Relaxed point defects in BiSc3O6 (Ia-3)

Each is one defect in a periodic cell, named by the atoms that it adds and removes. Nearby atoms may have rearranged, and its site needn't be the most stable one. Unless it was free, the lattice is the bulk crystal's, which may come from another functional.

Sc in place of one O atom (Bi8O47Sc25, charge +4, atomic moments summing to 0.6 μB), loosely relaxed in r2SCAN:
80
Lattice="0 0 -10.1625 0 10.1625 0 10.1625 0 0" pbc="T T T"
Sc 2.539 4.753 -10.134
Sc 7.631 5.349 -10.149
Sc 5.102 2.597 -9.907
Sc 10.124 7.604 -9.881
O 3.595 1.188 -9.155
O 8.686 8.974 -9.186
O 6.592 3.878 -9.097
O 1.473 6.264 -9.126
O 3.984 8.594 -9.08
O 6.246 1.013 -8.956
O 9.073 1.525 -8.961
O 1.14 3.517 -8.909
O 6.119 6.593 -8.941
O 3.933 4.114 -8.727
O 8.979 6.096 -8.71
O 1.141 9.123 -8.73
Sc 4.861 10.062 -8.067
Sc 9.924 0.066 -7.703
Sc 5.365 5.124 -7.664
Sc 0.289 5.033 -7.643
Bi 2.433 7.636 -7.621
Bi 7.689 7.634 -7.607
Bi 7.505 2.453 -7.543
Bi 2.742 2.563 -7.513
O 1.313 1.013 -6.679
O 6.477 9.542 -6.664
O 8.911 4.039 -6.621
O 3.838 6.065 -6.523
O 5.989 3.763 -6.257
O 0.932 6.489 -6.275
O 9.305 8.752 -6.289
O 8.937 1.227 -6.129
O 1.469 3.9 -6.11
O 3.771 9.143 -6.12
O 6.54 6.335 -6.038
Sc 0.022 2.645 -5.381
Sc 4.968 7.356 -5.333
Sc 5.212 0.09 -5.218
Sc 8.018 9.96 -5.176
Sc 2.218 0.238 -5.063
Sc 7.655 4.823 -5.116
Sc 2.449 5.364 -5.057
Sc 10.159 7.549 -4.786
Sc 5.121 2.934 -4.692
O 6.601 1.372 -4.481
O 3.888 1.072 -4.069
O 8.677 6.276 -4.096
O 1.42 8.9 -4.076
O 3.512 3.947 -3.973
O 0.935 1.435 -3.895
O 9.181 3.678 -3.934
O 5.809 8.852 -3.943
O 4.037 6.512 -3.838
O 6.273 4.183 -3.583
O 1.146 6.075 -3.605
O 8.95 9.136 -3.566
Bi 7.673 2.533 -2.587
Bi 7.567 7.558 -2.6
Bi 2.542 2.498 -2.475
Sc 9.857 5.067 -2.537
Bi 2.472 7.595 -2.478
Sc 0.242 10.156 -2.478
Sc 4.731 5.109 -2.435
Sc 5.315 10.109 -2.272
O 8.951 1.013 -1.464
O 1.199 4.018 -1.497
O 3.728 9.308 -1.507
O 5.98 1.594 -1.354
O 6.249 6.045 -1.4
O 4.024 3.631 -1.166
O 9.076 6.593 -1.245
O 0.935 8.693 -1.182
O 1.372 1.188 -0.951
O 8.678 3.883 -1.044
O 3.604 6.258 -0.964
O 6.465 8.983 -0.992
Sc 5.096 7.506 -0.274
Sc 10.155 2.556 -0.244
Sc 7.697 0.277 -0.019
Sc 2.419 9.887 -0.002

Bi in place of one O atom (Bi9O47Sc24, charge +1), loosely relaxed in r2SCAN:
80
Lattice="0 0 -10.1625 0 10.1625 0 10.1625 0 0" pbc="T T T"
Sc 7.649 5.362 -10.156
Sc 7.923 0.199 -10.089
Sc 2.549 4.802 -10.067
Sc 5.13 2.599 -9.989
Sc 0.021 7.583 -9.828
O 3.882 0.997 -9.618
O 3.838 8.43 -9.177
O 6.539 1.188 -9.055
O 6.515 3.972 -9.122
O 0.983 3.743 -9.014
O 1.607 6.401 -9.03
O 8.722 8.858 -9.014
O 9.287 1.462 -8.899
O 9.088 5.98 -8.85
O 6.11 6.559 -8.901
Sc 5.275 9.814 -8.835
O 1.171 9.266 -8.722
O 3.837 3.935 -8.623
Bi 2.419 2.272 -7.766
Bi 7.629 2.595 -7.605
Sc 5.292 5.049 -7.572
Sc 0.322 5.083 -7.631
Bi 7.722 7.412 -7.464
Bi 2.471 7.818 -7.52
Sc 9.872 10.152 -7.541
O 6.302 8.944 -6.862
O 3.818 6.173 -6.595
Bi 4.782 0.941 -6.487
O 8.96 4.152 -6.534
O 1.151 0.904 -6.39
O 0.917 6.53 -6.275
O 6.011 3.592 -6.197
O 1.553 3.768 -6.224
O 9.169 8.741 -6.192
O 8.689 1.241 -6.044
O 6.426 6.19 -5.973
O 3.734 9.237 -5.732
Sc 10.146 2.578 -5.362
Sc 5.065 7.645 -5.362
Sc 2.501 5.349 -5.154
Sc 7.609 9.886 -5.1
Sc 7.603 4.816 -5.015
Sc 2.326 0.298 -4.843
Sc 10.127 7.593 -4.764
Sc 5.151 2.705 -4.465
O 6.603 1.173 -4.003
O 3.625 4.011 -4.027
O 8.539 6.402 -3.976
O 1.399 8.906 -3.998
O 9.192 3.725 -3.93
O 4.003 6.627 -3.882
O 6.135 8.714 -3.945
O 0.88 1.489 -3.809
O 1.095 5.977 -3.739
O 3.852 1.117 -3.594
O 8.949 9.224 -3.62
O 6.326 4.139 -3.512
Sc 5.273 0.055 -2.577
Sc 0.25 -0.001 -2.503
Bi 7.691 2.479 -2.521
Bi 2.477 2.646 -2.479
Sc 4.759 5.147 -2.539
Sc 9.856 5.093 -2.518
Bi 2.442 7.505 -2.487
Bi 7.665 7.746 -2.466
O 3.802 9.078 -1.66
O 5.917 1.64 -1.463
O 6.299 6.118 -1.49
O 8.992 0.969 -1.416
O 1.182 4.196 -1.415
O 4.033 3.688 -1.182
O 9.203 6.595 -1.23
O 0.896 8.745 -1.157
O 1.446 1.254 -0.985
O 8.705 3.888 -0.95
O 3.625 6.19 -1.011
O 6.305 9.102 -0.473
Sc 5.085 7.404 -0.31
Sc 0.019 2.607 -0.231
Sc 2.468 9.827 -0.123

Bi in place of one O atom (Bi9O47Sc24, charge +3), loosely relaxed in r2SCAN:
80
Lattice="0 0 -10.1625 0 10.1625 0 10.1625 0 0" pbc="T T T"
Sc 7.97 0.163 -10.095
Sc 5.161 2.524 -10.064
Sc 2.554 4.811 -10.071
Sc 0.038 7.548 -9.843
O 3.928 1.003 -9.319
O 6.508 3.909 -9.173
O 6.574 1.169 -9.109
O 3.876 8.431 -9.122
O 1.601 6.372 -8.989
O 8.792 8.83 -8.992
O 9.282 1.458 -8.895
O 1.037 3.608 -8.911
O 9.093 5.854 -8.885
O 6.159 6.502 -8.887
O 3.86 4.007 -8.664
O 1.225 9.291 -8.707
Sc 5.417 9.724 -8.742
Bi 2.473 2.48 -7.695
Bi 7.625 2.585 -7.631
Sc 0.317 5.084 -7.596
Sc 5.298 5.051 -7.585
Sc 9.907 10.148 -7.554
Bi 7.794 7.338 -7.483
Bi 2.465 7.814 -7.517
O 6.377 8.893 -6.861
O 3.839 6.193 -6.578
O 8.947 4.14 -6.519
Bi 4.839 0.941 -6.394
O 1.175 1.003 -6.449
O 5.881 3.513 -6.24
O 1.56 3.836 -6.164
O 0.888 6.536 -6.246
O 9.199 8.735 -6.188
O 8.682 1.228 -6.036
O 6.455 6.143 -5.986
O 3.804 9.285 -5.724
Sc 10.13 2.579 -5.381
Sc 5.107 7.6 -5.362
Sc 7.681 9.804 -5.168
Sc 2.485 5.451 -5.128
Sc 7.652 4.842 -4.979
Sc 2.277 0.327 -4.873
Sc 10.128 7.605 -4.728
O 6.143 1.089 -4.613
Sc 5.045 2.908 -4.471
O 3.577 4.135 -3.992
O 1.411 8.917 -3.997
O 9.218 3.747 -3.919
O 8.515 6.431 -3.935
O 4.042 6.676 -3.862
O 6.172 8.705 -3.931
O 0.809 1.455 -3.836
O 1.095 6.041 -3.67
O 3.69 1.234 -3.597
O 8.937 9.261 -3.595
O 6.352 4.094 -3.482
Sc 5.135 0.077 -2.769
Bi 7.765 2.374 -2.677
Bi 2.348 2.748 -2.529
Sc 9.83 5.129 -2.511
Sc 4.756 5.179 -2.496
Bi 2.477 7.559 -2.462
Sc 0.274 10.149 -2.497
Bi 7.645 7.78 -2.423
O 5.967 1.54 -1.621
O 3.84 9.166 -1.63
O 6.297 6.135 -1.49
O 9.045 1.017 -1.395
O 1.06 4.237 -1.274
O 3.988 3.615 -1.225
O 8.53 3.742 -1.155
O 9.165 6.564 -1.204
O 0.924 8.753 -1.124
O 1.519 1.312 -0.96
O 3.627 6.182 -0.997
Sc 10.161 2.579 -0.253
O 6.371 8.996 -0.261
Sc 5.107 7.38 -0.244
Sc 2.533 9.878 -0.059
Sc 7.618 5.306 -0.032

Bi in place of one O atom (Bi9O47Sc24, charge +5), loosely relaxed in r2SCAN:
80
Lattice="0 0 -10.1625 0 10.1625 0 10.1625 0 0" pbc="T T T"
Sc 7.661 0.266 -10.145
Sc 5.136 2.612 -10.007
Sc 10.144 7.645 -9.884
O 6.414 4.018 -9.224
O 0.859 3.784 -9.11
O 1.533 6.383 -9.095
O 3.843 8.392 -9.133
O 3.875 0.963 -9.032
O 9.29 1.502 -8.956
O 8.591 8.928 -9.046
O 6.097 6.721 -8.878
O 9.035 5.983 -8.828
O 1.104 9.269 -8.742
O 6.285 1.151 -8.374
O 3.955 3.619 -8.306
Bi 1.903 2.304 -8.012
Sc 5.03 9.5 -8.016
Bi 7.903 2.77 -7.731
Sc 0.315 5.155 -7.626
Sc 5.346 5.219 -7.604
Sc 9.783 10.119 -7.597
Bi 7.821 7.414 -7.477
Bi 2.354 7.781 -7.522
Bi 4.697 1.97 -7.112
O 3.826 6.201 -6.643
O 6.412 8.955 -6.625
O 1.115 0.946 -6.435
O 9.033 4.223 -6.44
O 6.015 3.468 -6.252
O 1.558 3.713 -6.312
O 3.829 9.395 -6.34
O 0.932 6.476 -6.234
O 9.221 8.764 -6.202
O 8.629 1.329 -6.145
O 6.42 6.122 -6.008
Sc 5.113 7.624 -5.372
Sc 0.012 2.554 -5.321
Sc 2.547 5.349 -5.142
Sc 7.632 9.905 -5.114
Sc 2.428 0.242 -5.02
Sc 7.709 4.84 -4.971
Sc 10.161 7.607 -4.775
Sc 5.229 2.739 -4.41
O 6.549 1.202 -4.087
O 8.661 6.338 -4.053
O 1.491 8.932 -4.129
O 3.626 3.967 -4.02
O 9.224 3.67 -3.874
O 4.06 6.584 -3.94
O 6.082 8.734 -3.927
O 3.929 1.094 -3.845
O 0.977 1.459 -3.82
O 1.197 6.045 -3.68
O 8.976 9.235 -3.624
O 6.338 4.103 -3.471
Sc 5.359 0.003 -2.587
Sc 9.894 5.141 -2.559
Bi 2.521 7.603 -2.556
Bi 2.535 2.53 -2.518
Bi 7.763 2.466 -2.549
Sc 4.75 5.174 -2.51
Bi 7.647 7.71 -2.508
Sc 0.267 10.128 -2.535
O 3.86 9.229 -1.569
O 1.209 4.125 -1.514
O 6.255 6.139 -1.468
O 9.018 0.919 -1.368
O 6.152 1.482 -1.167
O 9.201 6.594 -1.229
O 0.992 8.743 -1.186
O 4.012 3.689 -1.083
O 8.668 3.892 -1.023
O 3.604 6.246 -1.043
O 6.487 9.035 -0.898
O 1.551 1.295 -0.838
Sc 10.125 2.561 -0.396
Sc 5.099 7.549 -0.366
Sc 2.445 4.876 -0.084
Sc 7.633 5.389 -0.058
Sc 2.513 9.822 -0.047

Bi in place of one O atom (Bi9O47Sc24, charge -1), relaxed in r2SCAN:
80
Lattice="0 0 -10.1625 0 10.1625 0 10.1625 0 0" pbc="T T T"
Sc 2.522 4.882 -10.147
Sc 7.636 5.341 -10.102
Sc 10.144 7.613 -9.882
Sc 5.073 2.582 -9.844
O 3.672 1.081 -9.551
O 1.485 6.372 -9.165
O 6.588 3.887 -9.094
O 8.681 8.933 -9.131
O 0.979 3.729 -9.039
O 4 8.588 -9.034
O 9.078 1.509 -8.935
O 3.928 4.468 -8.901
O 6.102 6.584 -8.885
O 6.317 0.793 -8.826
O 9.025 6.023 -8.737
O 1.148 9.177 -8.711
Bi 1.91 1.841 -8.259
Sc 4.904 9.977 -7.807
Sc 0.29 5.008 -7.583
Sc 5.288 5.06 -7.584
Bi 2.467 7.656 -7.567
Sc 9.76 10.107 -7.608
Bi 7.471 2.452 -7.513
Bi 7.672 7.503 -7.535
Bi 4.144 2.432 -6.815
O 8.929 4.016 -6.609
O 6.337 9.128 -6.598
O 3.874 6.137 -6.484
O 1.077 0.818 -6.419
O 0.941 6.492 -6.275
O 9.191 8.7 -6.207
O 1.376 3.826 -6.094
O 3.698 9.108 -6.101
O 8.678 1.16 -6.044
O 6.551 6.299 -5.959
O 6.286 3.684 -5.941
Sc 0.006 2.515 -5.363
Sc 5.087 7.653 -5.362
Sc 2.523 5.204 -5.159
Sc 2.518 0.299 -5.042
Sc 7.706 4.796 -5.039
Sc 7.62 9.859 -5.049
Sc 0.032 7.607 -4.789
Sc 5.232 2.733 -4.39
O 8.792 6.29 -4.084
O 1.474 8.971 -4.116
O 6.609 1.199 -4.023
O 0.987 1.457 -3.855
O 9.23 3.653 -3.905
O 3.644 4.018 -3.885
O 6.093 8.773 -3.928
O 4.227 6.634 -3.819
O 3.962 1.038 -3.669
O 1.252 5.998 -3.668
O 8.955 9.142 -3.56
O 6.375 4.187 -3.397
Sc 9.919 5.089 -2.558
Bi 2.584 7.569 -2.614
Bi 7.59 7.565 -2.578
Sc 5.399 0.013 -2.54
Bi 2.551 2.531 -2.467
Bi 7.721 2.513 -2.493
Sc 0.296 10.139 -2.538
Sc 4.792 5.139 -2.434
O 1.181 4.05 -1.498
O 3.915 9.126 -1.546
O 9.016 0.967 -1.427
O 6.272 6.08 -1.325
O 6.115 1.511 -1.214
O 4.118 3.605 -1.186
O 9.17 6.563 -1.226
O 0.98 8.666 -1.216
O 1.422 1.139 -1.021
O 8.718 3.897 -0.961
O 3.62 6.304 -1.033
O 6.559 8.946 -1.033
Sc 10.111 2.516 -0.293
Sc 5.117 7.567 -0.283
Sc 2.525 9.737 -0.129
Sc 7.644 0.229 -0.019

Bi in place of one O atom (Bi9O47Sc24, charge -3), relaxed in r2SCAN:
80
Lattice="0 0 -10.1625 0 10.1625 0 10.1625 0 0" pbc="T T T"
Sc 7.589 0.248 -10.159
Sc 2.502 4.896 -10.123
Sc 7.68 5.327 -10.13
Sc 5.123 2.603 -9.937
Sc 10.123 7.625 -9.863
O 1.514 6.434 -9.192
O 0.845 3.876 -9.125
O 6.62 3.937 -9.056
O 4.047 8.69 -9.093
O 8.549 8.915 -9.105
O 6.148 0.842 -8.9
O 9.004 1.478 -8.914
O 3.919 4.674 -8.861
O 6.132 6.655 -8.873
O 9.033 6.051 -8.775
O 0.952 9.034 -8.66
Bi 2.159 1.432 -8.319
Sc 4.868 9.986 -7.699
Sc 0.301 4.99 -7.599
Sc 5.305 5.138 -7.576
Bi 2.451 7.69 -7.6
Sc 9.714 10.126 -7.594
Bi 7.407 2.454 -7.474
Bi 7.71 7.475 -7.508
Bi 4.14 2.553 -6.871
O 8.904 4.025 -6.642
O 6.361 9.113 -6.599
O 3.88 6.187 -6.451
O 1.071 0.79 -6.422
O 0.934 6.598 -6.339
O 9.165 8.748 -6.18
O 1.371 3.923 -6.059
O 8.678 1.204 -6.002
O 3.725 9.117 -6.018
O 6.287 3.719 -5.927
O 6.533 6.301 -5.916
Sc 0.082 2.53 -5.395
Sc 5.083 7.655 -5.338
Sc 2.588 5.2 -5.122
Sc 7.622 9.861 -5.054
Sc 2.507 0.323 -5.019
Sc 7.728 4.8 -5.029
Sc 0.046 7.633 -4.804
Sc 5.235 2.714 -4.396
O 8.781 6.331 -4.101
O 1.47 8.993 -4.102
O 6.595 1.183 -4.032
O 9.297 3.716 -3.973
O 3.672 3.986 -3.853
O 6.113 8.767 -3.907
O 1.041 1.493 -3.839
O 4.209 6.633 -3.816
O 3.984 1.033 -3.688
O 1.241 6.013 -3.725
O 8.962 9.156 -3.58
O 6.428 4.136 -3.374
Bi 7.844 2.444 -2.561
Sc 9.977 5.062 -2.582
Bi 2.566 7.557 -2.588
Bi 7.637 7.597 -2.563
Sc 5.412 0.026 -2.534
Sc 4.84 5.162 -2.455
Sc 0.293 10.16 -2.529
Bi 2.68 2.428 -2.24
O 1.249 4.038 -1.551
O 3.923 9.086 -1.619
O 8.936 0.837 -1.419
O 6.22 1.6 -1.284
O 6.31 6.106 -1.326
O 9.21 6.531 -1.256
O 4.199 3.769 -1.17
O 0.991 8.674 -1.202
O 1.25 1.117 -1.035
O 8.715 3.853 -0.994
O 3.63 6.342 -1.034
O 6.525 8.984 -1.05
Sc 5.122 7.593 -0.289
O 3.636 1.358 -0.213
Sc 10.145 2.534 -0.157
Sc 2.563 9.758 -0.154

Bi in place of one O atom (Bi9O47Sc24, charge +2, atomic moments summing to 0.7 μB), loosely relaxed in r2SCAN:
80
Lattice="0 0 -10.1625 0 10.1625 0 10.1625 0 0" pbc="T T T"
Sc 2.147 9.922 -10.161
Sc 7.916 0.159 -10.059
Sc 2.527 4.798 -10.133
Sc 7.743 5.329 -10.072
Sc 5.078 2.823 -9.896
Sc 0.033 7.523 -9.75
O 3.727 8.55 -9.665
O 3.551 1.357 -9.484
O 6.342 1.109 -9.165
O 6.599 3.932 -9.062
O 1.579 6.304 -9.037
O 8.796 8.889 -9.012
O 9.227 1.397 -8.912
O 1.035 3.664 -8.915
O 6.091 6.524 -8.782
O 3.904 4.144 -8.663
O 9.061 6.022 -8.619
O 1.193 9.138 -8.538
Bi 2.598 2.518 -7.567
Bi 2.691 7.708 -7.629
Bi 7.568 2.47 -7.526
Sc 0.375 5.085 -7.513
Sc 5.38 5.099 -7.494
Sc 9.901 10.154 -7.493
Bi 7.708 7.544 -7.449
Bi 4.991 0.3 -7.171
O 1.227 1.018 -6.495
O 8.998 4.06 -6.475
O 3.928 6.08 -6.435
O 6.427 9.02 -6.309
O 6.141 3.69 -6.234
O 1.105 6.634 -6.238
O 9.229 8.709 -6.159
O 1.525 3.901 -6.06
O 8.8 1.198 -5.981
O 6.577 6.249 -5.946
O 3.669 9.006 -5.727
Sc 0.006 2.594 -5.292
Sc 5.119 7.578 -5.237
Sc 2.306 0.213 -4.991
Sc 7.663 4.789 -4.994
Sc 2.542 5.431 -5.007
Sc 7.729 9.91 -4.994
Sc 5.123 2.754 -4.786
Sc 0.008 7.59 -4.694
O 3.866 1.213 -4.169
O 6.578 1.298 -4.121
O 3.564 3.94 -3.962
O 8.661 6.292 -3.923
O 1.366 8.955 -3.948
O 0.991 1.491 -3.805
O 9.101 3.58 -3.782
O 4.03 6.601 -3.803
O 6.092 8.665 -3.729
O 6.227 4.122 -3.624
O 8.954 9.124 -3.556
O 1.194 6.138 -3.518
Sc 5.148 0.166 -3.024
Sc 0.206 0.03 -2.505
Sc 4.738 5.107 -2.542
Sc 9.898 5.057 -2.467
Bi 2.626 2.431 -2.42
Bi 7.495 2.559 -2.422
Bi 2.548 7.697 -2.425
Bi 7.657 7.668 -2.401
O 3.586 9.82 -1.762
O 8.78 0.92 -1.525
O 5.594 1.437 -1.468
O 1.251 4.005 -1.469
O 6.332 5.963 -1.385
O 4.07 3.734 -1.164
O 9.237 6.487 -1.089
O 0.84 8.723 -1.106
O 1.199 1.231 -0.986
O 3.602 6.206 -1.036
O 8.739 3.883 -0.918
O 6.414 8.862 -0.578
Sc -0.001 2.626 -0.175
Sc 5.161 7.221 -0.179
Sc 4.928 10.148 -0.075

Bi in place of one O atom (Bi9O47Sc24, charge +4, atomic moments summing to 0.8 μB), loosely relaxed in r2SCAN:
80
Lattice="0 0 -10.1625 0 10.1625 0 10.1625 0 0" pbc="T T T"
Sc 7.919 0.218 -10.09
Sc 2.558 4.802 -10.094
Sc 5.156 2.568 -10.038
Sc 0.039 7.567 -9.826
O 3.86 1.041 -9.335
O 6.543 3.917 -9.162
O 3.829 8.421 -9.187
O 6.51 1.188 -9.032
O 1.583 6.334 -8.992
O 8.779 8.883 -9.042
O 9.243 1.477 -8.896
O 1.104 3.539 -8.877
O 6.127 6.505 -8.912
Sc 5.312 9.765 -8.876
O 9.053 5.918 -8.784
O 3.888 4.041 -8.7
O 1.197 9.247 -8.693
Sc 9.903 0.004 -7.567
Bi 2.575 2.536 -7.629
Bi 7.631 2.609 -7.615
Sc 0.337 5.078 -7.584
Sc 5.308 5.068 -7.595
Bi 7.74 7.424 -7.559
Bi 2.469 7.776 -7.534
O 6.283 9.058 -6.848
O 3.857 6.174 -6.552
O 1.211 1.024 -6.496
O 8.965 4.139 -6.507
Bi 4.911 0.71 -6.308
O 5.826 3.505 -6.296
O 0.908 6.534 -6.243
O 9.192 8.714 -6.206
O 1.564 3.855 -6.14
O 8.717 1.218 -6.031
O 6.508 6.169 -6.018
O 3.763 9.196 -5.654
Sc 10.14 2.591 -5.376
Sc 5.108 7.545 -5.313
Sc 2.49 5.447 -5.102
Sc 7.756 9.805 -5.122
Sc 7.69 4.873 -4.97
Sc 2.22 0.297 -4.882
Sc 10.128 7.587 -4.728
O 6.206 1.088 -4.618
Sc 5.07 2.921 -4.541
O 3.577 4.101 -3.99
O 1.377 8.913 -3.991
O 9.226 3.749 -3.909
O 8.53 6.431 -3.904
O 6.185 8.705 -3.917
O 3.739 1.227 -3.761
O 0.821 1.454 -3.836
O 4.064 6.642 -3.845
O 1.105 6.051 -3.65
O 8.948 9.249 -3.575
O 6.349 4.096 -3.526
Sc 5.146 0.085 -2.765
Bi 7.764 2.396 -2.659
Bi 2.395 2.7 -2.524
Sc 9.845 5.12 -2.495
Sc 4.763 5.156 -2.497
Bi 2.486 7.582 -2.47
Sc 0.272 10.157 -2.472
Bi 7.657 7.776 -2.398
O 3.788 9.258 -1.664
O 5.968 1.542 -1.587
O 6.307 6.12 -1.492
O 9.024 1.019 -1.392
O 1.087 4.176 -1.298
O 4.005 3.622 -1.222
O 9.17 6.536 -1.158
O 8.547 3.751 -1.138
O 0.926 8.728 -1.127
O 1.474 1.277 -0.975
O 3.616 6.181 -1.018
Sc 5.097 7.351 -0.263
O 6.326 9.017 -0.292
Sc 0.009 2.561 -0.247
Sc 2.476 9.871 -0.063
Sc 7.634 5.314 -0.029

Bi in place of one O atom (Bi9O47Sc24, charge -2, atomic moments summing to 0.8 μB), relaxed in r2SCAN:
80
Lattice="0 0 -10.1625 0 10.1625 0 10.1625 0 0" pbc="T T T"
Sc 2.533 4.881 -10.16
Sc 7.659 5.344 -10.131
Sc 5.124 2.602 -9.919
Sc 10.133 7.605 -9.871
O 1.465 6.352 -9.208
O 0.927 3.738 -9.114
O 6.602 3.953 -9.064
O 4.01 8.755 -9.087
O 8.604 8.908 -9.113
O 6.215 0.816 -8.883
O 9.058 1.471 -8.941
O 6.1 6.68 -8.853
O 3.884 4.658 -8.827
O 9.03 6.013 -8.772
O 1.058 9.029 -8.659
Bi 2.021 1.679 -8.294
Sc 4.943 9.926 -7.702
Sc 0.334 4.982 -7.622
Sc 5.309 5.104 -7.571
Bi 2.508 7.588 -7.633
Sc 9.763 10.101 -7.607
Bi 7.484 2.469 -7.504
Bi 7.726 7.454 -7.504
Bi 4.197 2.436 -6.884
O 8.937 4.034 -6.643
O 6.385 9.083 -6.581
O 1.076 0.818 -6.407
O 3.899 6.124 -6.405
O 0.95 6.573 -6.346
O 9.185 8.74 -6.195
O 1.389 3.899 -6.075
O 3.699 9.071 -6.079
O 8.686 1.199 -6.022
O 6.309 3.687 -5.941
O 6.539 6.286 -5.935
Sc 0.078 2.53 -5.374
Sc 5.081 7.628 -5.333
Sc 2.564 5.203 -5.099
Sc 7.638 9.868 -5.053
Sc 2.52 0.312 -5.034
Sc 7.731 4.801 -5.041
Sc 0.061 7.626 -4.812
Sc 5.222 2.738 -4.398
O 8.785 6.328 -4.108
O 1.476 8.997 -4.102
O 6.596 1.191 -4.042
O 9.271 3.693 -3.953
O 6.108 8.758 -3.911
O 1.069 1.512 -3.827
O 3.638 3.978 -3.839
O 4.189 6.645 -3.798
O 3.986 1.038 -3.716
O 1.237 6.035 -3.706
O 8.966 9.163 -3.585
O 6.395 4.191 -3.4
Sc 5.402 0.022 -2.551
Bi 7.762 2.486 -2.558
Sc 9.964 5.075 -2.586
Bi 2.558 7.596 -2.565
Bi 7.634 7.596 -2.569
Sc 0.291 0.008 -2.548
Sc 4.826 5.185 -2.444
Bi 2.677 2.433 -2.263
O 1.228 4.015 -1.565
O 3.883 9.156 -1.589
O 8.931 0.908 -1.45
O 6.158 1.576 -1.278
O 6.294 6.135 -1.323
O 9.207 6.538 -1.252
O 4.194 3.779 -1.156
O 0.965 8.692 -1.196
O 6.529 8.985 -1.054
O 1.246 1.124 -1.041
O 8.698 3.886 -0.999
O 3.626 6.37 -1.01
Sc 10.089 2.529 -0.271
Sc 5.115 7.626 -0.276
Sc 2.495 9.807 -0.111
Sc 7.615 0.231 -0.008
O 3.56 1.415 -0.006

Bi in place of one Sc atom (Bi9O48Sc23, charge +2), loosely relaxed in r2SCAN:
80
Lattice="0 0 -10.1625 0 10.1625 0 10.1625 0 0" pbc="T T T"
Sc 2.601 9.891 -10.161
Sc 7.609 5.362 -10.127
Sc 5.094 2.532 -9.878
Sc 0.036 7.636 -9.921
O 8.711 8.946 -9.37
O 1.429 6.224 -9.217
O 3.606 1.229 -9.148
O 9.034 1.596 -9.082
O 6.609 3.836 -9.126
O 6.061 6.49 -9.064
O 1.027 3.583 -8.95
O 4.168 8.71 -8.982
O 3.936 4.133 -8.757
O 1.29 9.076 -8.76
O 6.273 0.924 -8.724
O 8.936 6.104 -8.722
Bi 2.605 7.532 -7.67
Bi 7.55 7.672 -7.695
Sc 4.804 0 -7.612
Bi 9.902 0.011 -7.595
Bi 2.62 2.638 -7.57
Sc 0.262 5.077 -7.633
Sc 5.389 5.068 -7.646
Bi 7.559 2.493 -7.546
O 8.922 4.098 -6.566
O 1.288 1.123 -6.466
O 3.927 6.017 -6.52
O 6.236 9.191 -6.452
O 6.03 3.644 -6.253
O 0.987 6.595 -6.302
O 4.139 1.421 -6.247
O 6.588 6.294 -6.166
O 1.419 3.965 -6.073
O 8.989 8.565 -6.115
O 3.581 8.903 -6.06
O 8.706 1.231 -5.8
Sc 5.07 7.563 -5.397
Sc 0.024 2.591 -5.291
Sc 2.568 0.265 -5.074
Sc 7.568 4.797 -5.114
Sc 2.529 5.368 -5.074
Sc 7.61 9.831 -5.033
Sc 5.066 2.517 -4.78
Sc 0.004 7.571 -4.763
O 3.579 3.863 -4.08
O 1.356 9.003 -4.127
O 6.499 1.135 -4.029
O 9.154 3.71 -3.883
O 8.543 6.313 -3.939
O 4.094 6.518 -3.924
O 0.995 1.505 -3.814
O 6.191 8.532 -3.824
O 6.246 4.088 -3.652
O 3.879 0.934 -3.612
O 1.147 6.103 -3.618
O 8.903 9.022 -3.422
Sc 5.391 0.012 -2.556
Bi 7.616 2.56 -2.553
Sc 4.781 5.064 -2.604
Bi 2.562 7.668 -2.589
Sc 0.298 0.02 -2.489
Bi 2.572 2.499 -2.494
Sc 9.864 5.07 -2.512
Bi 7.619 7.607 -2.524
O 6.331 6.184 -1.601
O 8.976 1.043 -1.522
O 1.208 4.096 -1.476
O 3.943 9.171 -1.449
O 9.041 6.656 -1.252
O 6.076 1.415 -1.195
O 4.181 3.646 -1.203
O 1.041 8.672 -1.225
O 6.649 8.909 -1.147
O 8.717 3.962 -1.02
O 3.632 6.302 -1.033
O 1.433 1.159 -0.948
Sc 0.013 2.589 -0.301
Sc 5.056 7.639 -0.324
Sc 7.654 0.333 -0.042
Sc 2.565 4.803 -0.022
